Relaxed structures from a DFT study of an O vacancy near the interface of Al2O3 on GaN(0001)

They can include metastable forms and reference structures, such as a clean host or a free molecule. Learned potentials proposed many of the starting structures, and made any amorphous part.

A reaction's end (Al52Ga75H6N75O78), relaxed in r2SCAN:
286
Lattice="11.4785 0 0 -0.4415 11.47 0 -0.3313 -0.3754 23.6772" pbc="T T T"
N 7.863 5.491 0.032
N 0.796 10.08 0.03
N 8.742 2.451 0.107
N 2.528 4.001 0.074
N 10.956 4.778 0.119
N 6.963 8.547 0.144
N 6.541 0.165 0.226
N 0.339 1.68 0.187
N 4.748 6.258 0.168
N 1.684 7.055 0.248
N 3.904 9.357 0.184
N 10.044 7.826 0.291
N 9.155 10.882 0.281
Ga 5.161 1.476 0.669
Ga 2.161 2.188 0.698
Ga 7.356 3.731 0.671
Ga 2.546 10.621 0.74
Ga 8.301 0.725 0.849
Ga 10.477 3.001 0.768
Ga 4.314 4.461 0.751
Ga 1.226 5.236 0.801
Ga 9.577 5.995 0.802
Ga 6.557 6.743 0.77
Ga 3.48 7.566 0.819
Ga 0.343 8.35 0.832
Ga 5.669 9.82 0.823
Ga 10.968 11.328 0.795
Ga 8.682 9.076 0.885
N 5.186 1.43 2.659
N 2.115 2.191 2.668
N 10.505 2.961 2.717
N 7.397 3.718 2.668
N 4.309 4.478 2.71
N 1.23 5.251 2.74
N 6.532 6.776 2.728
N 2.542 10.611 2.703
N 10.958 11.362 2.736
N 8.289 0.681 2.774
N 9.614 6.003 2.75
N 3.438 7.551 2.753
N 0.356 8.319 2.765
N 8.724 9.079 2.806
N 5.649 9.843 2.757
Ga 3.433 0.922 3.343
Ga 5.642 3.203 3.331
Ga 6.508 0.172 3.366
Ga 0.356 1.685 3.356
Ga 8.728 2.474 3.367
Ga 2.551 3.964 3.361
Ga 10.945 4.737 3.388
Ga 7.841 5.487 3.359
Ga 4.764 6.261 3.358
Ga 1.675 7.031 3.395
Ga 10.061 7.791 3.389
Ga 6.956 8.557 3.406
Ga 3.87 9.345 3.37
Ga 0.8 10.1 3.404
Ga 9.182 10.873 3.395
N 6.519 0.159 5.315
N 3.425 0.912 5.303
N 0.35 1.675 5.312
N 8.742 2.454 5.322
N 5.645 3.206 5.29
N 2.543 3.965 5.318
N 10.946 4.731 5.34
N 7.849 5.497 5.309
N 4.761 6.271 5.308
N 1.666 7.022 5.339
N 10.066 7.789 5.337
N 6.966 8.57 5.346
N 3.866 9.334 5.318
N 0.79 10.086 5.347
N 9.19 10.864 5.339
Ga 5.188 1.429 5.944
Ga 4.318 4.482 5.93
Ga 8.292 0.663 5.953
Ga 2.107 2.181 5.972
Ga 10.511 2.944 5.977
Ga 7.407 3.719 5.953
Ga 1.229 5.242 5.993
Ga 9.611 6.005 5.964
Ga 6.53 6.775 5.951
Ga 3.434 7.546 5.955
Ga 0.35 8.299 5.992
Ga 8.748 9.074 5.968
Ga 5.627 9.846 5.965
Ga 2.552 10.602 5.987
Ga -0.523 11.367 5.99
N -0.067 -0.116 7.944
N 8.297 0.648 7.901
N 5.177 1.427 7.887
N 2.101 2.173 7.931
N 10.52 2.928 7.938
N 7.414 3.717 7.904
N 4.317 4.489 7.873
N 9.605 5.998 7.913
N 6.542 6.792 7.892
N 3.428 7.542 7.896
N 0.354 8.286 7.942
N 8.77 9.072 7.914
N 5.617 9.848 7.912
N 2.546 10.588 7.94
N 1.222 5.237 7.962
Ga 6.516 0.173 8.532
Ga 8.738 2.428 8.539
Ga 5.634 3.208 8.505
Ga 2.575 3.952 8.542
Ga 4.767 6.283 8.505
Ga 6.981 8.596 8.502
Ga 3.427 0.901 8.575
Ga 0.354 1.648 8.626
Ga 10.906 4.727 8.573
Ga 7.84 5.508 8.559
Ga 1.694 7.034 8.601
Ga 10.069 7.766 8.574
Ga 3.857 9.301 8.597
Ga 0.793 10.057 8.614
Ga 9.199 10.862 8.566
N 5.631 3.213 10.438
N 4.8 6.29 10.416
N 6.997 8.655 10.43
N 6.501 0.215 10.467
N 3.407 0.894 10.526
N 8.738 2.429 10.478
N 2.607 3.945 10.505
N 10.87 4.72 10.546
N 7.811 5.515 10.527
N 10.062 7.736 10.526
N 9.224 10.876 10.511
N 0.351 1.619 10.626
N 1.704 7.001 10.567
N 3.844 9.276 10.55
N 0.799 9.995 10.579
Ga 7.391 3.696 11.049
Ga 1.227 5.194 10.987
Ga 5.621 9.897 11.036
Ga 5.166 1.466 11.131
Ga 10.473 2.908 11.135
Ga 4.387 4.534 11.06
Ga 6.513 6.871 11.059
Ga 8.778 9.101 11.068
Ga 8.279 0.643 11.171
Ga 2.132 2.182 11.201
Ga 0.34 8.203 11.23
Ga 2.545 10.571 11.204
Ga 9.536 6.005 11.257
Ga -0.506 11.255 11.285
Ga 3.511 7.459 11.378
H 8.304 0.582 12.706
O 1.069 5 12.814
O 6.56 7.496 12.82
O 7.309 3.331 12.87
O 4.793 4.729 12.924
O 9.069 8.996 12.907
O 5.334 10.116 12.853
O 4.894 1.731 12.965
O 1.851 2.441 13.051
O 10.39 2.989 13.082
O 8.999 6.145 13.12
O 0.141 7.819 13.142
O -0.256 10.723 13.094
O 2.538 10.944 13.06
H 2.628 8.436 13.469
Al 8.156 7.699 13.644
Al 5.604 3.227 13.749
Al 4.043 6.2 13.686
Al 0.504 3.578 13.773
Al 8.723 2.91 13.887
Al 0.838 6.368 13.895
Al 5.448 8.629 13.879
Al 4.169 11.171 13.881
H 2.163 8.735 13.96
Al 10.562 9.217 14.047
Al 1.131 11.154 14.284
Al 2.801 2.392 14.565
O 2.478 6.222 14.651
O 8.677 1.347 14.764
O -0.291 5.246 14.811
Al 9.345 5.758 14.889
O 5.04 7.046 14.888
O 7.013 8.702 14.864
O 4.301 9.593 14.942
O 4.147 3.485 14.989
O 5.597 0.525 15.087
O 9.61 7.639 15.092
O 3.1 0.737 15.201
O 0.449 0.804 15.188
O 6.679 2.99 15.235
O 8.963 4.054 15.166
O 0.694 9.632 15.214
O 9.462 10.272 15.224
Al 10.173 0.528 15.366
O 1.348 3.168 15.362
O 7.484 5.974 15.643
Al 7.074 1.216 15.652
Al 7.999 9.69 15.988
Al 6.486 7.365 16.089
Al 7.457 4.25 16.28
Al 2.472 6.526 16.403
Al 4.541 0.873 16.532
Al -0.131 5.114 16.612
Al 4.078 9.228 16.61
O 7.293 11.135 16.613
Al 0.626 2.006 16.654
Al 4.34 3.955 16.698
O 10.333 1.482 16.839
O 0.781 6.574 16.787
O 2.621 8.252 16.755
O 9.743 5.846 16.949
Al 0.97 9.05 16.859
Al 9.598 7.622 17.015
O 7.955 8.294 17.09
O 6.179 1.492 17.268
O 3.813 2.377 17.302
O 3.228 5.236 17.341
O 5.307 8.065 17.297
O 5.911 4.534 17.35
O 10.755 8.903 17.422
O 0.021 3.606 17.504
O 3.999 10.782 17.479
O 8.508 3.842 17.76
Al 9.557 2.48 18.039
Al 7.157 0.398 18.13
O 1.508 1.402 18.117
O 1.549 9.836 18.443
Al 9.06 5.376 18.693
O 8.509 1.219 18.796
Al 3.316 2.333 18.996
O 9.685 7.231 19
Al 5.065 7.685 19.024
Al 10.273 9.318 19.105
Al 1.542 -0.027 19.183
Al 5.889 4.643 19.18
O 2.147 3.701 19.326
Al 2.92 5.344 19.345
O 8.685 10.133 19.348
O 5.915 10.801 19.274
O -0.624 11.03 19.293
Al 0.322 3.498 19.378
O 10.703 4.977 19.446
O 4.639 6.017 19.377
O 1.655 6.652 19.42
O 3.742 8.814 19.407
Al 4.1 10.655 19.368
O 10.586 2.218 19.496
O 3.393 0.601 19.599
Al 1.938 8.453 19.639
Al 9.884 0.521 19.689
O 4.824 3.272 19.674
O 7.53 5.21 19.696
Al -0.209 6.68 19.823
O 6.488 8.091 19.912
Al 7.121 9.677 19.858
O 0.108 8.511 20.073
O 1.58 -0.292 21.125
O 6.736 2.085 21.34
O 0.545 3.645 21.299
O 3.042 5.152 21.286
O 3.974 10.616 21.323
O 9.337 0.631 21.418
O 3.396 2.291 21.529
O 5.801 4.779 21.527
O 2.038 8.639 21.46
Al 5.246 2.943 21.553
O 8.964 3.857 21.573
Al 7.6 5.129 21.645
O 10.782 6.324 21.56
O 7.248 9.746 21.627
Al 3.159 0.455 21.67
O 8.018 6.919 21.716
O 4.828 7.639 21.735
O 10.025 9.26 21.739
Al 0.475 9.586 21.763
Al 8.351 2.132 21.899
Al 2.239 3.656 21.865
Al 10.608 4.521 21.917
Al 6.627 8.063 21.883
Al 4.473 5.897 21.988
Al 3.661 8.996 22.009
Al 9.623 7.527 22.146
Al 8.765 10.475 22.141
H -0.015 1.282 22.843
H 6.245 -0.24 22.882
H 1.35 6.706 22.905
N 3.093 0.507 23.642
N 5.26 2.859 23.641

A reaction's end (Al52Ga75H6N75O78), relaxed in r2SCAN:
286
Lattice="11.4785 0 0 -0.4415 11.47 0 -0.3313 -0.3754 23.6772" pbc="T T T"
N 7.861 5.497 0.034
N 0.797 10.092 0.033
N 8.739 2.457 0.11
N 2.527 4.006 0.08
N 10.955 4.785 0.118
N 6.538 0.174 0.234
N 0.336 1.689 0.189
N 4.753 6.265 0.16
N 1.685 7.062 0.249
N 6.964 8.556 0.151
N 3.908 9.366 0.186
N 10.046 7.835 0.292
N 9.156 10.893 0.284
Ga 5.16 1.488 0.676
Ga 2.158 2.195 0.702
Ga 7.353 3.739 0.678
Ga 4.315 4.468 0.749
Ga 2.547 10.628 0.744
Ga 10.473 3.009 0.769
Ga 1.224 5.242 0.8
Ga 9.575 6.004 0.799
Ga 6.557 6.75 0.772
Ga 3.483 7.572 0.813
Ga 0.344 8.36 0.83
Ga 5.669 9.829 0.831
Ga 10.966 11.339 0.798
Ga 8.298 0.733 0.854
Ga 8.684 9.086 0.886
N 5.177 1.444 2.667
N 2.103 2.201 2.672
N 10.49 2.97 2.72
N 7.385 3.729 2.679
N 4.3 4.49 2.711
N 1.218 5.261 2.741
N 9.598 6.014 2.748
N 6.521 6.787 2.731
N 2.533 10.623 2.707
N 10.942 11.375 2.739
N 8.277 0.692 2.78
N 3.429 7.562 2.75
N 0.344 8.331 2.763
N 8.71 9.092 2.808
N 5.641 9.855 2.765
Ga 3.423 0.937 3.344
Ga 5.629 3.217 3.342
Ga 6.496 0.186 3.373
Ga 0.343 1.698 3.359
Ga 8.713 2.484 3.376
Ga 2.543 3.975 3.359
Ga 10.927 4.748 3.381
Ga 7.827 5.499 3.368
Ga 4.753 6.272 3.358
Ga 1.663 7.043 3.387
Ga 10.045 7.802 3.385
Ga 6.945 8.566 3.412
Ga 3.86 9.357 3.372
Ga 0.786 10.113 3.397
Ga 9.167 10.884 3.402
N 6.497 0.18 5.322
N 3.408 0.934 5.303
N 0.329 1.689 5.317
N 8.715 2.463 5.334
N 5.621 3.223 5.307
N 2.529 3.977 5.317
N 10.913 4.742 5.33
N 7.821 5.514 5.323
N 4.739 6.286 5.31
N 1.641 7.037 5.331
N 10.035 7.802 5.332
N 3.849 9.355 5.322
N 0.764 10.105 5.336
N 6.943 8.579 5.356
N 9.16 10.877 5.35
Ga 4.298 4.505 5.945
Ga 3.411 7.563 5.944
Ga 11.369 -0.091 5.99
Ga 8.263 0.674 5.976
Ga 5.167 1.444 5.96
Ga 2.087 2.195 5.973
Ga 10.486 2.957 5.975
Ga 7.384 3.733 5.965
Ga 1.2 5.247 5.964
Ga 9.586 6.019 5.967
Ga 6.499 6.79 5.972
Ga 0.316 8.32 5.969
Ga 8.722 9.085 5.98
Ga 5.616 9.868 5.968
Ga 2.523 10.627 5.969
N -0.106 -0.108 7.944
N 8.255 0.656 7.934
N 5.148 1.447 7.912
N 2.074 2.191 7.935
N 10.486 2.939 7.934
N 7.383 3.731 7.919
N 4.293 4.527 7.899
N 1.179 5.231 7.919
N 9.571 6.013 7.918
N 6.49 6.806 7.924
N 3.384 7.574 7.883
N 0.301 8.315 7.911
N 8.731 9.081 7.929
N 5.611 9.882 7.915
N 2.502 10.629 7.915
Ga 8.71 2.439 8.544
Ga 5.602 3.23 8.524
Ga 2.542 3.977 8.53
Ga 4.706 6.332 8.549
Ga 1.621 7.037 8.514
Ga 6.948 8.607 8.532
Ga 3.832 9.359 8.526
Ga 6.472 0.198 8.594
Ga 3.397 0.921 8.591
Ga 0.319 1.657 8.611
Ga 10.873 4.736 8.567
Ga 7.805 5.525 8.57
Ga 10.035 7.781 8.587
Ga 0.764 10.07 8.605
Ga 9.165 10.867 8.585
N 1.58 6.984 10.432
N 3.832 9.394 10.441
N 8.712 2.432 10.483
N 5.593 3.253 10.461
N 2.577 3.974 10.49
N 10.834 4.719 10.544
N 7.765 5.526 10.535
N 4.666 6.404 10.504
N 10.027 7.742 10.541
N 6.962 8.647 10.466
N 9.188 10.872 10.534
N 6.431 0.251 10.572
N 3.365 0.92 10.556
N 0.312 1.618 10.601
N 0.781 10.003 10.571
Ga 7.373 3.706 11.041
Ga 1.183 5.207 10.97
Ga 10.454 2.91 11.129
Ga 4.342 4.59 11.071
Ga 6.455 6.862 11.11
Ga 8.745 9.094 11.107
Ga 5.595 9.884 11.058
Ga 8.252 0.654 11.192
Ga 5.069 1.544 11.222
Ga 2.078 2.215 11.159
Ga 3.28 7.668 11.168
Ga 0.317 8.209 11.237
Ga 2.519 10.588 11.214
Ga 9.507 6.004 11.271
Ga -0.527 11.256 11.287
H 2.586 8.151 12.497
H 8.314 0.589 12.726
O 1.143 5.041 12.814
O 7.357 3.299 12.869
O 4.948 4.813 12.856
O 6.664 7.312 12.882
O 9.084 8.966 12.937
O 5.324 9.789 12.881
O 4.621 2.11 13.041
O 1.833 2.449 12.991
O 10.434 2.988 13.071
O 9.082 6.09 13.148
H 4.263 7.196 13.117
O -0.216 10.718 13.086
O 2.613 10.844 13.11
O 0.175 7.842 13.161
Al 5.701 3.37 13.712
Al 8.222 7.636 13.692
Al 0.564 3.59 13.774
Al 8.793 2.869 13.866
Al 0.883 6.395 13.911
Al 5.415 8.219 13.911
Al 4.21 10.704 13.944
Al 10.607 9.214 14.049
Al 4.16 5.807 14.127
Al 3.014 2.433 14.346
Al 1.172 11.175 14.296
O 2.492 6.277 14.724
O 8.672 1.314 14.754
O -0.241 5.218 14.813
O 5.555 0.391 14.931
Al 9.386 5.695 14.931
O 7.012 8.561 14.902
O 4.119 3.924 14.953
O 4.289 9.274 14.998
O 0.451 0.808 15.143
O 9.664 7.605 15.111
O 3.074 0.826 15.213
O 6.605 2.965 15.236
O 8.984 3.976 15.175
O 5.168 6.734 15.22
O 0.769 9.653 15.227
O 9.489 10.242 15.224
O 1.469 3.164 15.302
Al 10.187 0.503 15.366
Al 7.029 1.126 15.547
O 7.6 5.913 15.7
Al 8.019 9.608 15.954
Al 6.588 7.282 16.23
Al 7.479 4.193 16.297
Al 4.504 0.842 16.446
Al 2.456 6.534 16.486
O 7.271 11.054 16.536
Al 0.718 2.009 16.576
Al -0.081 5.076 16.614
Al 4.371 4.04 16.729
Al 4.12 9.143 16.709
O 10.392 1.471 16.814
O 0.772 6.552 16.841
O 2.623 8.235 16.885
Al 1.01 9.113 16.883
O 9.795 5.795 16.957
Al 9.682 7.582 17.028
O 8.03 8.253 17.118
O 6.16 1.396 17.152
O 3.87 2.42 17.212
O 5.955 4.54 17.392
O 3.236 5.26 17.424
O 5.389 8.073 17.404
O 10.799 8.908 17.427
O 3.994 10.764 17.436
O 0.086 3.574 17.486
O 8.532 3.805 17.77
Al 7.165 0.345 18.046
Al 9.586 2.442 18.002
O 1.58 1.408 18.085
O 1.573 9.872 18.475
O 8.518 1.169 18.718
Al 9.092 5.343 18.69
Al 3.305 2.324 18.896
O 9.73 7.205 18.986
Al 5.086 7.684 19.106
Al 10.297 9.325 19.101
Al 1.557 -0.002 19.194
Al 5.909 4.638 19.223
O 5.925 10.795 19.241
O 2.159 3.681 19.338
O -0.61 11.044 19.282
Al 0.337 3.474 19.369
Al 2.935 5.331 19.375
O 4.659 6.015 19.439
O 3.76 8.829 19.425
O 8.703 10.124 19.361
Al 4.107 10.671 19.357
O 10.587 2.201 19.477
O 10.732 4.953 19.453
O 1.678 6.653 19.455
O 3.421 0.623 19.584
Al 1.952 8.46 19.646
Al 9.878 0.509 19.674
O 4.815 3.264 19.655
O 7.563 5.206 19.704
Al -0.182 6.669 19.823
Al 7.131 9.694 19.872
O 6.524 8.098 19.958
O 0.121 8.516 20.077
O 1.593 -0.268 21.126
O 6.738 2.084 21.334
O 0.551 3.618 21.304
O 3.047 5.139 21.302
O 3.987 10.634 21.323
O 9.334 0.638 21.404
Al 5.24 2.932 21.543
O 5.815 4.77 21.511
O 2.048 8.661 21.466
O 3.419 2.289 21.568
O 8.972 3.853 21.579
Al 7.616 5.133 21.649
O 10.792 6.32 21.558
O 7.249 9.771 21.641
Al 3.174 0.468 21.681
O 8.031 6.923 21.731
O 4.835 7.648 21.735
O 10.035 9.27 21.744
Al 0.484 9.602 21.763
Al 8.349 2.135 21.901
Al 2.246 3.641 21.868
Al 10.62 4.514 21.91
Al 6.643 8.076 21.896
Al 4.486 5.897 21.975
Al 3.671 9.013 22.011
Al 9.638 7.531 22.145
Al 8.774 10.487 22.144
H -0.016 1.295 22.845
H 6.242 -0.231 22.89
H 1.349 6.711 22.906
N 5.265 2.866 23.647
N 3.093 0.512 23.653

A reaction's end (Al52Ga75H6N75O78), relaxed in r2SCAN:
286
Lattice="11.4785 0 0 -0.4415 11.47 0 -0.3313 -0.3754 23.6772" pbc="T T T"
N 7.862 5.491 0.032
N 0.796 10.079 0.031
N 8.742 2.451 0.107
N 2.528 4.001 0.073
N 10.956 4.778 0.119
N 6.962 8.546 0.144
N 6.54 0.165 0.226
N 0.339 1.68 0.187
N 4.748 6.258 0.169
N 1.684 7.054 0.248
N 3.904 9.357 0.184
N 10.043 7.825 0.291
N 9.155 10.882 0.281
Ga 5.161 1.476 0.669
Ga 2.16 2.188 0.698
Ga 7.356 3.731 0.671
Ga 2.546 10.621 0.741
Ga 8.3 0.725 0.849
Ga 10.477 3.001 0.768
Ga 4.314 4.461 0.751
Ga 1.226 5.235 0.801
Ga 9.576 5.995 0.802
Ga 6.557 6.743 0.771
Ga 3.48 7.566 0.819
Ga 0.343 8.349 0.832
Ga 5.669 9.819 0.823
Ga 10.968 11.328 0.796
Ga 8.682 9.076 0.885
N 5.186 1.43 2.659
N 2.115 2.191 2.668
N 10.504 2.961 2.717
N 7.396 3.718 2.668
N 4.309 4.478 2.709
N 1.23 5.251 2.74
N 6.532 6.776 2.728
N 2.542 10.611 2.703
N 10.958 11.362 2.736
N 8.289 0.681 2.774
N 9.614 6.002 2.75
N 3.438 7.55 2.753
N 0.356 8.319 2.765
N 8.723 9.079 2.806
N 5.649 9.842 2.757
Ga 3.433 0.922 3.343
Ga 5.642 3.203 3.331
Ga 6.508 0.171 3.367
Ga 0.356 1.685 3.356
Ga 8.728 2.474 3.367
Ga 2.551 3.964 3.361
Ga 10.945 4.737 3.388
Ga 7.841 5.486 3.359
Ga 4.764 6.261 3.358
Ga 1.674 7.031 3.395
Ga 10.061 7.79 3.389
Ga 6.956 8.556 3.406
Ga 3.87 9.345 3.371
Ga 0.8 10.099 3.404
Ga 9.182 10.873 3.395
N 6.518 0.159 5.315
N 3.425 0.912 5.303
N 0.35 1.675 5.312
N 8.742 2.454 5.322
N 5.645 3.206 5.29
N 2.543 3.965 5.318
N 10.946 4.731 5.34
N 7.849 5.497 5.309
N 4.761 6.27 5.308
N 1.666 7.022 5.339
N 10.066 7.789 5.337
N 6.966 8.57 5.346
N 3.866 9.334 5.318
N 0.79 10.086 5.347
N 9.19 10.864 5.339
Ga 5.187 1.429 5.944
Ga 4.318 4.481 5.93
Ga 8.292 0.663 5.953
Ga 2.107 2.181 5.972
Ga 10.511 2.944 5.977
Ga 7.407 3.719 5.953
Ga 1.229 5.242 5.993
Ga 9.611 6.004 5.964
Ga 6.53 6.775 5.951
Ga 3.434 7.546 5.956
Ga 0.35 8.299 5.992
Ga 8.748 9.074 5.968
Ga 5.627 9.846 5.965
Ga 2.552 10.601 5.987
Ga -0.523 11.367 5.99
N -0.067 -0.117 7.944
N 8.297 0.648 7.901
N 5.177 1.427 7.887
N 2.101 2.173 7.931
N 10.52 2.928 7.938
N 7.414 3.717 7.904
N 4.318 4.489 7.873
N 9.605 5.998 7.913
N 6.542 6.792 7.892
N 3.429 7.541 7.896
N 0.354 8.285 7.942
N 8.77 9.072 7.914
N 5.617 9.848 7.912
N 2.546 10.588 7.94
N 1.222 5.237 7.962
Ga 6.516 0.173 8.532
Ga 8.738 2.428 8.539
Ga 5.634 3.208 8.505
Ga 2.576 3.952 8.542
Ga 4.767 6.283 8.505
Ga 6.981 8.596 8.502
Ga 3.427 0.901 8.575
Ga 0.354 1.648 8.626
Ga 10.906 4.727 8.573
Ga 7.84 5.508 8.559
Ga 1.694 7.034 8.602
Ga 10.068 7.766 8.574
Ga 3.857 9.3 8.597
Ga 0.793 10.057 8.614
Ga 9.199 10.862 8.566
N 5.631 3.213 10.438
N 4.801 6.29 10.416
N 6.997 8.655 10.431
N 6.501 0.214 10.467
N 3.407 0.893 10.526
N 8.739 2.429 10.478
N 2.607 3.945 10.505
N 10.87 4.72 10.547
N 7.811 5.515 10.527
N 10.062 7.736 10.526
N 9.224 10.876 10.511
N 0.351 1.619 10.626
N 1.704 7.001 10.567
N 3.844 9.276 10.55
N 0.799 9.995 10.579
Ga 7.391 3.696 11.049
Ga 1.227 5.194 10.987
Ga 5.622 9.897 11.036
Ga 5.166 1.466 11.131
Ga 10.473 2.908 11.135
Ga 4.387 4.534 11.06
Ga 6.514 6.871 11.059
Ga 8.778 9.101 11.069
Ga 8.279 0.642 11.171
Ga 2.132 2.182 11.201
Ga 0.34 8.203 11.23
Ga 2.545 10.571 11.204
Ga 9.536 6.005 11.258
Ga -0.506 11.255 11.286
Ga 3.511 7.46 11.378
H 8.304 0.581 12.706
O 1.068 5.001 12.815
O 6.56 7.495 12.821
O 7.309 3.331 12.87
O 4.793 4.729 12.924
O 9.069 8.996 12.908
O 5.335 10.116 12.853
O 4.893 1.731 12.965
O 1.852 2.441 13.05
O 10.391 2.989 13.082
O 9 6.145 13.12
O 0.141 7.819 13.142
O -0.256 10.724 13.095
O 2.539 10.943 13.06
H 2.629 8.437 13.469
Al 8.157 7.699 13.644
Al 5.604 3.227 13.749
Al 4.044 6.2 13.685
Al 0.505 3.578 13.773
Al 8.723 2.91 13.888
Al 0.838 6.368 13.895
Al 5.449 8.628 13.879
Al 4.169 11.171 13.881
H 2.162 8.732 13.96
Al 10.562 9.217 14.047
Al 1.132 11.152 14.286
Al 2.803 2.391 14.564
O 2.479 6.221 14.65
O 8.677 1.347 14.764
O -0.29 5.247 14.812
Al 9.346 5.758 14.889
O 5.04 7.046 14.888
O 7.013 8.702 14.864
O 4.302 9.593 14.942
O 4.148 3.484 14.989
O 5.597 0.525 15.086
O 9.609 7.639 15.092
O 3.101 0.736 15.201
O 0.45 0.803 15.19
O 6.68 2.99 15.234
O 8.962 4.055 15.166
O 0.694 9.63 15.214
O 9.463 10.273 15.225
Al 10.174 0.529 15.367
O 1.35 3.167 15.36
O 7.484 5.975 15.644
Al 7.074 1.217 15.651
Al 7.999 9.69 15.987
Al 6.486 7.366 16.09
Al 7.457 4.251 16.279
Al 2.475 6.527 16.401
Al 4.541 0.874 16.532
Al -0.128 5.119 16.614
Al 4.08 9.23 16.61
O 7.293 11.135 16.613
Al 0.627 2.009 16.654
Al 4.338 3.955 16.698
O 10.333 1.488 16.837
O 0.781 6.584 16.783
O 2.624 8.253 16.755
O 9.745 5.847 16.949
Al 0.969 9.043 16.858
Al 9.597 7.623 17.016
O 7.955 8.295 17.09
O 6.179 1.492 17.268
O 3.812 2.377 17.302
O 5.91 4.534 17.35
O 3.226 5.236 17.34
O 5.308 8.066 17.298
O 10.753 8.904 17.422
O 0.029 3.612 17.504
O 4 10.783 17.479
O 8.508 3.843 17.76
Al 9.553 2.479 18.039
Al 7.156 0.398 18.13
O 1.508 1.403 18.118
O 1.547 9.834 18.442
Al 9.059 5.376 18.694
O 8.508 1.217 18.795
Al 3.315 2.332 18.996
O 9.684 7.231 19.001
Al 5.065 7.685 19.024
Al 10.273 9.319 19.105
Al 1.542 -0.029 19.181
Al 5.889 4.643 19.18
O 2.148 3.701 19.328
Al 2.92 5.345 19.345
O 8.685 10.133 19.349
O 5.915 10.801 19.275
O -0.624 11.031 19.292
Al 0.323 3.499 19.377
O 10.702 4.977 19.447
O 4.638 6.016 19.376
O 1.654 6.652 19.419
O 3.742 8.814 19.407
Al 4.1 10.654 19.368
O 10.585 2.219 19.494
O 3.393 0.6 19.598
Al 1.938 8.453 19.639
Al 9.884 0.521 19.689
O 4.824 3.272 19.674
O 7.529 5.21 19.696
Al -0.211 6.681 19.824
O 6.487 8.091 19.912
Al 7.122 9.677 19.858
O 0.108 8.512 20.073
O 1.58 -0.293 21.124
O 6.736 2.084 21.34
O 0.544 3.644 21.298
O 3.041 5.153 21.287
O 3.974 10.615 21.323
O 9.338 0.631 21.418
O 3.395 2.29 21.529
O 5.801 4.779 21.527
O 2.038 8.638 21.46
Al 5.246 2.943 21.553
O 8.964 3.857 21.573
Al 7.599 5.129 21.646
O 10.782 6.324 21.561
O 7.247 9.746 21.627
Al 3.158 0.454 21.67
O 8.018 6.919 21.716
O 4.828 7.638 21.735
O 10.025 9.26 21.739
Al 0.475 9.585 21.763
Al 8.35 2.132 21.899
Al 2.238 3.656 21.863
Al 10.608 4.521 21.916
Al 6.626 8.063 21.883
Al 4.473 5.896 21.988
Al 3.661 8.996 22.009
Al 9.622 7.527 22.146
Al 8.765 10.475 22.141
H -0.016 1.282 22.843
H 6.244 -0.24 22.882
H 1.35 6.706 22.905
N 3.092 0.506 23.642
N 5.26 2.859 23.64
